Relaxed structures: P63/mmc YSF(10-10) on Fd-3m Ge(100)

1 cell of YSF(10-10) on 4 of Ge(100), with [1-210] along [011]; the film is strained by −0.6% and −4.2% in the plane and +1.8% along its normal. The learned potential PET-MAD placed the film on the substrate, for up to three pairs of terminations. DFT then relaxed up to 6 Å on each side of the interface, with the rest of the substrate held and the rest of the film rigid, and the same atoms of each slab alone.

The interface (24 F, 64 Ge, 8 H, 24 S and 24 Y atoms), relaxed in r2SCAN+rVV10:
144
Lattice="4.0008 0 0 0 16.0032 0 0 0 60.48" pbc="T T F"
H 1.194 2.016 7.772
H 2.812 2.007 7.777
H 1.194 6.016 7.772
H 2.812 6.008 7.777
H 1.194 10.017 7.772
H 2.812 10.009 7.777
H 1.194 14.018 7.772
H 2.812 14.01 7.777
Ge 0.005 2.009 8.716
Ge 0.005 6.01 8.716
Ge 0.005 10.011 8.716
Ge 0.005 14.011 8.716
Ge 0.003 0.008 10.094
Ge 0.003 4.009 10.094
Ge 0.003 8.01 10.094
Ge 0.003 12.011 10.094
Ge 2.004 0.005 11.503
Ge 2.004 4.005 11.503
Ge 2.004 8.006 11.503
Ge 2.004 12.007 11.503
Ge 2.001 2.005 12.924
Ge 2.001 6.005 12.924
Ge 2.001 10.006 12.924
Ge 2.001 14.007 12.924
Ge 0 2 14.341
Ge 0 6.001 14.341
Ge 0 10.002 14.341
Ge 0 14.003 14.341
Ge 0 0 15.755
Ge 0 4.001 15.755
Ge 0 8.002 15.755
Ge 0 12.002 15.755
Ge 2 0 17.17
Ge 2 4.001 17.17
Ge 2 8.002 17.17
Ge 2 12.002 17.17
Ge 2 2 18.584
Ge 2 6.001 18.584
Ge 2 10.002 18.584
Ge 2 14.003 18.584
Ge 0 2 19.998
Ge 0 6.001 19.998
Ge 0 10.002 19.998
Ge 0 14.003 19.998
Ge 0 0 21.413
Ge 0 4.001 21.413
Ge 0 8.002 21.413
Ge 0 12.002 21.413
Ge 2 0 22.828
Ge 2 4.001 22.828
Ge 2 8.002 22.828
Ge 2 12.002 22.828
Ge 2 2 24.242
Ge 2 6.001 24.242
Ge 2 10.002 24.242
Ge 2 14.003 24.242
Ge 0.001 2.001 25.672
Ge 4 5.993 25.682
Ge 0.004 10.084 25.651
Ge 0.006 13.93 25.653
Ge 3.959 8.071 26.985
Ge 3.967 15.942 26.999
Ge 3.963 3.987 27.147
Ge 0.01 12.009 27.217
Ge 1.954 8.264 28.4
Ge 1.966 15.722 28.413
Ge 1.964 3.996 28.639
Ge 2.012 12.027 28.725
Ge 2.523 1.75 29.628
Ge 2.457 6.229 29.609
Ge 2.034 9.988 30.133
Ge 2.015 14.04 30.202
F 0.051 4.24 31.111
S 2.096 6.712 31.813
S 2.068 1.25 31.857
Y 2.043 3.97 32.202
Y 0.077 8.705 32.328
Y 0.067 15.417 32.578
F 0.071 10.975 32.957
F 0.059 3.292 33.238
S 2.071 14.15 33.926
S 2.073 8.904 34.141
Y 2.069 11.51 34.275
F 2.061 3.982 34.373
S 0.073 0.752 35.048
S 0.068 6.124 35.319
F 0.069 11.854 35.282
Y 0.063 3.479 35.465
Y 2.071 15.559 36.403
F 2.067 2.995 36.538
Y 2.068 7.425 36.45
F 2.069 11.305 36.481
F 0.067 3.5 37.698
S 0.066 8.847 37.706
Y 0.068 11.498 37.689
S 0.068 14.15 37.704
S 2.066 0.845 38.855
Y 2.068 3.496 38.875
S 2.069 6.148 38.856
F 2.068 11.499 38.866
F 0.067 3.493 40.052
Y 0.067 7.497 40.056
F 0.068 11.497 40.062
Y 0.067 15.499 40.054
F 2.068 3.5 41.247
Y 2.068 11.498 41.239
S 2.067 8.847 41.255
S 2.068 14.15 41.253
S 0.065 0.845 42.404
Y 0.067 3.496 42.424
S 0.069 6.148 42.405
F 0.068 11.499 42.415
F 2.068 3.493 43.601
Y 2.067 7.497 43.605
F 2.068 11.497 43.611
Y 2.068 15.499 43.603
F 0.067 3.5 44.796
S 0.066 8.847 44.804
Y 0.068 11.498 44.788
S 0.068 14.15 44.802
S 2.066 0.845 45.953
Y 2.068 3.496 45.973
S 2.069 6.148 45.954
F 2.068 11.499 45.964
F 0.068 3.163 47.195
Y 0.069 7.429 47.186
F 0.068 11.535 47.235
Y 0.068 15.608 47.209
S 2.07 8.922 48.073
F 2.07 4.051 48.199
Y 2.067 11.532 48.306
S 2.069 14.198 48.359
Y 0.066 3.707 49.417
S 0.07 0.975 49.605
F 0.068 11.871 49.636
S 0.07 6.408 49.716
F 2.069 10.595 50.473
F 2.068 3.557 50.566
Y 2.068 8.191 50.672
Y 2.072 15.419 50.713
Y 0.069 11.491 51.822
S 0.073 14.27 51.981
S 0.068 8.852 52.262
F 2.071 11.717 52.733

The strained slab of P63/mmc YSF(10-10) alone (24 F, 24 S and 24 Y atoms), relaxed in r2SCAN+rVV10:
72
Lattice="4.0008 0 0 0 16.0032 0 0 0 35.84" pbc="T T F"
F 3.977 3.609 7.028
S 1.989 0.745 7.486
S 1.983 6.14 7.81
Y 1.974 3.382 7.94
Y 3.984 7.336 9.037
Y 3.989 0.094 9.079
F 3.988 11.45 9.207
F 3.995 2.498 9.277
S 1.988 14.313 10.042
F 1.992 3.741 10.133
S 1.985 8.88 10.159
Y 1.99 11.611 10.341
S 3.987 6.094 11.383
Y 3.99 3.435 11.461
F 3.989 11.948 11.56
S 3.988 0.828 11.681
F 1.989 3.445 12.527
Y 1.987 7.501 12.543
F 1.989 11.08 12.564
Y 1.988 15.329 12.559
F 3.988 3.4 13.789
S 3.987 8.747 13.797
Y 3.989 11.398 13.781
S 3.989 14.05 13.795
S 1.986 0.745 14.946
S 1.989 6.048 14.947
Y 1.988 3.396 14.966
F 1.988 11.399 14.957
F 3.988 3.393 16.143
Y 3.987 7.397 16.147
Y 3.988 15.399 16.145
F 3.989 11.397 16.153
F 1.988 3.4 17.338
S 1.987 8.747 17.346
Y 1.988 11.398 17.33
S 1.988 14.05 17.344
S 3.986 0.745 18.495
Y 3.988 3.396 18.515
S 3.99 6.048 18.496
F 3.989 11.399 18.506
F 1.988 3.393 19.692
Y 1.987 7.397 19.696
F 1.988 11.397 19.702
Y 1.988 15.399 19.694
F 3.988 3.4 20.887
S 3.987 8.747 20.895
Y 3.989 11.398 20.879
S 3.989 14.05 20.893
S 1.986 0.745 22.044
S 1.989 6.048 22.045
Y 1.988 3.396 22.064
F 1.988 11.399 22.056
F 3.989 3.063 23.286
Y 3.99 7.329 23.277
F 3.989 11.435 23.327
Y 3.989 15.508 23.3
S 1.99 8.822 24.164
F 1.99 3.951 24.29
Y 1.987 11.431 24.397
S 1.989 14.098 24.45
Y 3.987 3.607 25.508
S 3.991 0.875 25.696
F 3.989 11.771 25.727
S 3.991 6.308 25.808
F 1.989 10.495 26.564
F 1.989 3.457 26.657
Y 1.988 8.091 26.764
Y 1.992 15.319 26.804
Y 3.99 11.391 27.913
S 3.994 14.17 28.072
S 3.989 8.752 28.353
F 1.991 11.617 28.825
